Relaxed structures from a DFT study of Pb on Zr's site at the I2 stacking fault on (0001) in Zr (P63/mmc)

They can include metastable forms and reference structures, such as a clean host or a free molecule. Learned potentials proposed many of the starting structures, and made any amorphous part.

A guest at one site (PbZr119), relaxed in r2SCAN:
120
Lattice="9.7341 -5.62 0 0 11.24 0 -1.6224 -0.9367 25.819" pbc="T T T"
Zr 6.49 -3.748 2.549
Zr 3.242 1.872 2.549
Zr -0.001 7.494 2.549
Zr 1.618 -0.936 2.565
Zr 4.867 -0.935 2.556
Zr 8.106 -0.937 2.555
Zr -0.001 1.869 2.565
Zr 6.49 1.868 2.555
Zr 1.624 4.682 2.556
Zr 4.863 4.686 2.555
Zr 8.112 4.683 2.566
Zr 3.241 7.489 2.555
Zr 4.852 -2.803 5.117
Zr 8.108 -2.809 5.128
Zr 3.248 0.003 5.129
Zr 6.487 -0.001 5.142
Zr 1.626 2.811 5.129
Zr 4.881 2.818 5.117
Zr 8.111 2.804 5.129
Zr -0.002 5.604 5.117
Zr 3.243 5.619 5.142
Zr 6.484 5.622 5.129
Zr 1.621 8.426 5.128
Zr -0.001 -0.001 5.16
Zr 6.446 -3.726 7.677
Zr 8.11 -0.96 7.718
Zr 1.597 -0.928 7.712
Zr 4.841 -0.933 7.719
Zr -0.006 1.847 7.712
Zr 3.282 1.895 7.678
Zr 6.502 1.885 7.719
Zr 1.612 4.659 7.719
Zr 4.883 4.688 7.719
Zr 8.126 4.692 7.712
Zr -0.004 7.446 7.677
Zr 3.224 7.504 7.718
Zr 4.871 -2.819 10.307
Zr 8.11 -2.824 10.301
Pb -0.003 -0.002 10.325
Zr 3.225 0 10.301
Zr 6.483 -0.003 10.297
Zr 1.612 2.793 10.301
Zr 4.856 2.803 10.308
Zr 8.118 2.819 10.303
Zr -0.006 5.627 10.307
Zr 3.239 5.616 10.297
Zr 6.5 5.621 10.303
Zr 1.609 8.436 10.301
Zr 8.112 -4.678 12.907
Zr 3.301 -1.899 12.93
Zr 6.52 -1.874 12.887
Zr 1.63 0.941 12.906
Zr 4.856 0.92 12.887
Zr 8.108 0.963 12.887
Zr 3.225 3.745 12.887
Zr 6.442 3.719 12.932
Zr 0.006 3.809 12.93
Zr 4.888 6.541 12.887
Zr 1.637 6.583 12.887
Zr 0.004 9.364 12.907
Zr 6.501 -3.749 15.471
Zr 1.623 -0.934 15.477
Zr 4.878 -0.934 15.489
Zr 8.115 -0.928 15.49
Zr 0.003 1.873 15.477
Zr 3.242 1.872 15.472
Zr 6.489 1.869 15.489
Zr 1.63 4.692 15.489
Zr 4.863 4.685 15.489
Zr 8.119 4.688 15.478
Zr 0.003 7.504 15.471
Zr 3.254 7.492 15.49
Zr 8.115 -4.683 18.063
Zr 3.247 -1.871 18.077
Zr 6.491 -1.874 18.068
Zr 1.624 0.938 18.062
Zr 4.868 0.939 18.07
Zr 8.114 0.939 18.069
Zr 0.003 3.747 18.077
Zr 3.248 3.746 18.07
Zr 6.492 3.748 18.077
Zr 1.622 6.558 18.068
Zr 4.87 6.558 18.069
Zr 0.002 9.369 18.063
Zr 6.491 -3.746 20.639
Zr 1.623 -0.935 20.644
Zr 4.868 -0.936 20.643
Zr 8.113 -0.937 20.642
Zr 0.001 1.873 20.644
Zr 3.245 1.874 20.641
Zr 6.491 1.874 20.642
Zr 1.624 4.684 20.643
Zr 4.869 4.684 20.642
Zr 8.113 4.684 20.645
Zr 0.001 7.494 20.639
Zr 3.245 7.495 20.642
Zr 8.111 -4.684 23.22
Zr 3.244 -1.873 23.223
Zr 6.489 -1.875 23.22
Zr 1.622 0.937 23.219
Zr 4.867 0.936 23.22
Zr 8.112 0.936 23.218
Zr 0 3.746 23.223
Zr 3.244 3.747 23.22
Zr 6.489 3.746 23.226
Zr 1.621 6.557 23.22
Zr 4.867 6.557 23.218
Zr -0.001 9.366 23.22
Zr 6.491 -3.747 25.795
Zr -1.622 -0.936 25.799
Zr 1.622 -0.937 25.797
Zr 4.868 -0.936 25.798
Zr 8.112 -0.935 25.795
Zr 0 1.874 25.797
Zr 3.246 1.874 25.794
Zr 6.489 1.874 25.797
Zr 1.623 4.684 25.798
Zr 4.867 4.683 25.797
Zr 0 7.495 25.795
Zr 3.246 7.493 25.795

A guest at one site (PbZr119), relaxed in r2SCAN:
120
Lattice="9.7341 -5.62 0 0 11.24 0 -1.6224 -0.9367 25.819" pbc="T T T"
Zr 6.49 -3.746 2.556
Zr 1.627 -0.931 2.552
Zr 4.861 -0.93 2.551
Zr 8.124 -0.943 2.552
Zr 0.007 1.874 2.552
Zr 3.242 1.872 2.593
Zr 6.482 1.873 2.551
Zr 1.625 4.675 2.551
Zr 4.862 4.677 2.551
Zr 8.096 4.674 2.551
Zr 0.001 7.494 2.556
Zr 3.245 7.507 2.552
Zr 4.874 -2.783 5.119
Zr 8.132 -2.832 5.12
Zr -0.048 -0.028 5.101
Zr 3.243 0.014 5.138
Zr 6.532 -0.028 5.104
Zr 1.634 2.802 5.138
Zr 4.853 2.802 5.138
Zr 8.089 2.787 5.12
Zr 0.027 5.613 5.119
Zr 6.459 5.612 5.12
Zr 3.242 5.671 5.104
Zr 1.614 8.458 5.12
Zr 6.485 -3.749 7.715
Zr 8.167 -0.973 7.72
Zr 1.571 -0.916 7.712
Zr 4.91 -0.918 7.711
Zr -0.008 1.818 7.712
Zr 6.487 1.818 7.711
Pb 3.24 1.87 7.743
Zr 8.048 4.646 7.719
Zr 1.66 4.711 7.711
Zr 4.818 4.71 7.711
Zr -0.004 7.491 7.715
Zr 3.241 7.56 7.72
Zr 4.877 -2.781 10.313
Zr 8.127 -2.842 10.312
Zr -0.066 -0.038 10.328
Zr 3.242 -0.006 10.314
Zr 6.545 -0.038 10.329
Zr 1.616 2.81 10.314
Zr 4.865 2.809 10.313
Zr 8.086 2.777 10.311
Zr 0.03 5.614 10.313
Zr 6.448 5.614 10.311
Zr 3.239 5.687 10.329
Zr 1.602 8.46 10.312
Zr 8.112 -4.68 12.908
Zr 3.249 -1.869 12.88
Zr 6.495 -1.874 12.909
Zr 1.629 0.941 12.876
Zr 4.867 0.94 12.877
Zr 8.12 0.94 12.909
Zr 0.006 3.748 12.88
Zr 3.248 3.745 12.877
Zr 6.492 3.748 12.879
Zr 1.625 6.562 12.909
Zr 4.874 6.562 12.909
Zr 0.003 9.365 12.908
Zr 6.494 -3.744 15.496
Zr 1.628 -0.932 15.477
Zr 4.871 -0.932 15.477
Zr 8.12 -0.936 15.487
Zr 0.007 1.876 15.477
Zr 3.248 1.875 15.471
Zr 6.492 1.877 15.477
Zr 1.628 4.684 15.477
Zr 4.872 4.683 15.477
Zr 8.112 4.683 15.485
Zr 0.004 7.496 15.496
Zr 3.249 7.5 15.487
Zr 8.115 -4.682 18.071
Zr 3.246 -1.87 18.067
Zr 6.49 -1.872 18.073
Zr 1.623 0.937 18.067
Zr 4.869 0.937 18.065
Zr 8.111 0.938 18.071
Zr 0.003 3.746 18.067
Zr 3.246 3.748 18.065
Zr 6.49 3.747 18.069
Zr 1.624 6.556 18.073
Zr 4.868 6.556 18.071
Zr 0.003 9.369 18.071
Zr 6.491 -3.747 20.643
Zr 1.625 -0.935 20.642
Zr 4.867 -0.934 20.64
Zr 8.115 -0.937 20.642
Zr 0.002 1.874 20.642
Zr 3.247 1.875 20.64
Zr 6.489 1.872 20.64
Zr 1.624 4.682 20.64
Zr 4.866 4.684 20.64
Zr 8.114 4.685 20.64
Zr 0 7.495 20.643
Zr 3.246 7.497 20.642
Zr 8.113 -4.683 23.221
Zr 3.243 -1.873 23.22
Zr 6.488 -1.873 23.218
Zr 1.624 0.937 23.219
Zr 4.867 0.938 23.22
Zr 8.111 0.937 23.221
Zr 0 3.745 23.22
Zr 3.246 3.746 23.22
Zr 6.491 3.747 23.217
Zr 1.622 6.555 23.218
Zr 4.867 6.556 23.221
Zr 0.001 9.368 23.221
Zr 6.49 -3.745 25.794
Zr 1.623 -0.93 25.804
Zr 4.868 -0.937 25.794
Zr 8.111 -0.936 25.794
Zr 0.006 1.87 25.804
Zr 3.24 1.871 25.806
Zr 6.491 1.875 25.795
Zr 1.623 4.685 25.794
Zr 4.869 4.684 25.795
Zr 8.111 4.683 25.794
Zr 0.002 7.494 25.794
Zr 3.245 7.493 25.794

A guest at one site (PbZr119), relaxed in r2SCAN:
120
Lattice="9.7341 -5.62 0 0 11.24 0 -1.6224 -0.9367 25.819" pbc="T T T"
Zr 6.488 -3.747 2.558
Zr 8.148 -0.958 2.557
Zr 1.593 -0.904 2.557
Zr 4.894 -0.904 2.556
Zr 0.014 1.832 2.557
Zr 6.473 1.832 2.556
Pb 3.243 1.872 2.553
Zr 1.664 4.69 2.556
Zr 4.823 4.69 2.556
Zr 8.072 4.661 2.556
Zr -0.001 7.492 2.558
Zr 3.244 7.535 2.557
Zr 4.869 -2.775 5.132
Zr 8.138 -2.833 5.132
Zr 3.242 0.017 5.134
Zr 1.636 2.799 5.134
Zr 4.849 2.8 5.134
Zr 8.08 2.786 5.132
Zr 0.031 5.605 5.132
Zr 6.453 5.604 5.132
Zr 1.616 8.464 5.132
Zr -0.048 -0.027 5.159
Zr 6.53 -0.027 5.16
Zr 3.242 5.668 5.16
Zr 6.484 -3.749 7.71
Zr 1.623 -0.932 7.725
Zr 4.853 -0.932 7.726
Zr 8.116 -0.945 7.721
Zr 0.005 1.871 7.725
Zr 3.24 1.871 7.693
Zr 6.475 1.873 7.725
Zr 1.619 4.669 7.726
Zr 4.859 4.671 7.725
Zr 8.097 4.675 7.721
Zr -0.005 7.49 7.71
Zr 3.24 7.501 7.721
Zr 4.863 -2.821 10.304
Zr 8.101 -2.809 10.303
Zr -0.002 -0.001 10.313
Zr 3.24 -0.001 10.3
Zr 6.482 -0.002 10.312
Zr 1.619 2.807 10.3
Zr 4.861 2.806 10.3
Zr 8.114 2.81 10.304
Zr -0.012 5.622 10.304
Zr 3.239 5.615 10.312
Zr 6.49 5.622 10.304
Zr 1.618 8.42 10.303
Zr 8.116 -4.679 12.894
Zr 3.25 -1.871 12.891
Zr 6.495 -1.872 12.896
Zr 1.627 0.939 12.898
Zr 4.872 0.94 12.896
Zr 8.118 0.94 12.896
Zr 0.005 3.75 12.891
Zr 3.25 3.75 12.896
Zr 6.496 3.751 12.893
Zr 1.626 6.561 12.896
Zr 4.873 6.56 12.896
Zr 0.006 9.368 12.894
Zr 6.496 -3.746 15.483
Zr 1.629 -0.934 15.483
Zr 4.871 -0.933 15.48
Zr 8.12 -0.934 15.481
Zr 0.005 1.878 15.483
Zr 3.251 1.877 15.486
Zr 6.495 1.876 15.481
Zr 1.627 4.685 15.48
Zr 4.872 4.687 15.481
Zr 8.119 4.688 15.48
Zr 0.004 7.499 15.483
Zr 3.251 7.499 15.481
Zr 8.114 -4.683 18.07
Zr 3.246 -1.873 18.068
Zr 6.491 -1.871 18.066
Zr 1.625 0.938 18.068
Zr 4.87 0.939 18.069
Zr 8.114 0.938 18.069
Zr 0.001 3.747 18.068
Zr 3.248 3.748 18.069
Zr 6.493 3.749 18.065
Zr 1.625 6.557 18.066
Zr 4.87 6.557 18.069
Zr 0.002 9.369 18.07
Zr 6.489 -3.744 20.64
Zr 1.623 -0.932 20.646
Zr 4.87 -0.937 20.636
Zr 8.11 -0.934 20.64
Zr 0.005 1.872 20.646
Zr 3.242 1.872 20.648
Zr 6.494 1.876 20.64
Zr 1.624 4.685 20.636
Zr 4.872 4.686 20.64
Zr 8.112 4.683 20.637
Zr 0.002 7.491 20.64
Zr 3.246 7.491 20.64
Zr 8.117 -4.684 23.214
Zr 3.241 -1.868 23.212
Zr 6.504 -1.881 23.218
Zr 1.621 0.936 23.247
Zr 4.862 0.936 23.213
Zr 8.113 0.938 23.227
Zr 0.003 3.74 23.212
Zr 3.242 3.742 23.213
Zr 6.474 3.738 23.218
Zr 1.623 6.573 23.218
Zr 4.868 6.557 23.227
Zr 0.002 9.372 23.214
Zr 6.517 -3.769 25.795
Zr 3.251 -3.712 25.794
Zr 4.907 -0.961 25.768
Zr 1.621 -0.921 25.79
Zr 6.462 1.85 25.795
Zr 0.013 1.864 25.79
Zr 3.231 1.865 25.79
Zr -1.589 4.672 25.794
Zr 1.622 4.73 25.768
Zr 4.833 4.671 25.795
Zr 8.069 4.658 25.767
Zr -0.006 7.529 25.795

A guest at one site (PbZr119), relaxed in r2SCAN:
120
Lattice="9.7341 -5.62 0 0 11.24 0 -1.6224 -0.9367 25.819" pbc="T T T"
Zr 6.447 -3.722 2.585
Zr 8.105 -0.971 2.56
Zr 1.609 -0.929 2.564
Zr 4.838 -0.916 2.559
Zr -0.001 1.858 2.564
Zr 3.287 1.898 2.585
Zr 6.522 1.886 2.559
Zr 1.626 4.648 2.559
Zr 4.894 4.705 2.559
Zr 8.124 4.69 2.563
Zr 0 7.445 2.585
Zr 3.212 7.505 2.56
Zr 4.852 -2.803 5.133
Zr 8.113 -2.816 5.137
Zr -0.001 -0.001 5.102
Zr 3.237 -0.001 5.136
Zr 6.487 -0.001 5.125
Zr 1.618 2.804 5.136
Zr 4.881 2.818 5.133
Zr 8.113 2.813 5.137
Zr -0.002 5.603 5.133
Zr 3.242 5.618 5.125
Zr 6.493 5.62 5.137
Zr 1.618 8.434 5.137
Zr 6.483 -3.748 7.722
Zr 1.615 -0.938 7.711
Zr 4.867 -0.943 7.719
Zr 8.107 -0.934 7.72
Zr -0.005 1.867 7.711
Zr 3.242 1.872 7.72
Zr 6.479 1.867 7.72
Zr 1.617 4.686 7.719
Zr 4.857 4.678 7.72
Zr 8.11 4.682 7.709
Zr -0.005 7.488 7.722
Zr 3.245 7.487 7.72
Zr 4.863 -2.814 10.308
Zr 8.108 -2.812 10.305
Zr -0.007 -0.004 10.305
Zr 3.24 -0.003 10.302
Zr 6.485 -0.004 10.304
Zr 1.617 2.808 10.302
Zr 4.86 2.806 10.306
Zr 8.105 2.806 10.303
Zr -0.005 5.618 10.308
Zr 3.239 5.618 10.304
Zr 6.483 5.616 10.303
Zr 1.618 8.428 10.305
Zr 8.116 -4.681 12.895
Zr 3.249 -1.869 12.894
Zr 6.496 -1.87 12.894
Zr 1.625 0.938 12.89
Zr 4.872 0.938 12.893
Zr 8.117 0.942 12.894
Zr 0.006 3.749 12.894
Zr 6.494 3.749 12.897
Zr 3.248 3.75 12.893
Zr 1.628 6.561 12.894
Zr 4.874 6.558 12.894
Zr 0.004 9.369 12.895
Zr 6.494 -3.743 15.481
Zr 1.628 -0.932 15.48
Zr 4.872 -0.932 15.482
Zr 8.118 -0.934 15.479
Zr 0.006 1.876 15.48
Zr 3.25 1.876 15.477
Zr 6.492 1.873 15.481
Zr 1.629 4.685 15.482
Zr 4.869 4.686 15.481
Zr 8.115 4.685 15.479
Zr 0.005 7.496 15.481
Zr 3.25 7.497 15.479
Zr 8.113 -4.686 18.073
Zr 3.248 -1.875 18.067
Zr 6.491 -1.869 18.066
Zr 1.625 0.938 18.064
Zr 4.865 0.936 18.068
Zr 8.113 0.936 18.065
Zr 3.243 3.745 18.068
Zr 6.494 3.749 18.075
Zr 0.001 3.75 18.067
Zr 1.627 6.556 18.066
Zr 4.867 6.558 18.065
Zr -0.002 9.37 18.073
Zr 6.495 -3.751 20.635
Zr 8.112 -0.952 20.638
Zr 1.618 -0.936 20.635
Zr 4.868 -0.938 20.647
Zr -0.001 1.869 20.635
Zr 3.259 1.882 20.639
Zr 6.493 1.879 20.635
Zr 1.622 4.684 20.647
Zr 4.874 4.684 20.635
Zr -0.002 7.5 20.635
Zr 3.232 7.501 20.638
Zr 8.115 4.685 20.667
Zr 8.112 -4.7 23.215
Zr 3.217 -1.851 23.218
Zr 6.483 -1.908 23.218
Zr 4.901 0.949 23.218
Zr 8.112 0.89 23.193
Zr 1.665 0.961 23.193
Zr 0.006 3.712 23.218
Zr 3.272 3.77 23.218
Zr 6.504 3.755 23.214
Zr 1.589 6.569 23.218
Zr 4.827 6.581 23.193
Zr -0.015 9.375 23.215
Zr 6.463 -3.78 25.797
Zr 8.112 -0.979 25.796
Pb -1.622 -0.936 25.799
Zr 1.606 -0.897 25.797
Zr 4.867 -0.937 25.797
Zr 0.027 1.839 25.797
Zr 3.283 1.895 25.796
Zr 6.533 1.867 25.797
Zr 1.622 4.683 25.797
Zr 4.884 4.724 25.797
Zr -0.042 7.487 25.797
Zr 3.208 7.515 25.796
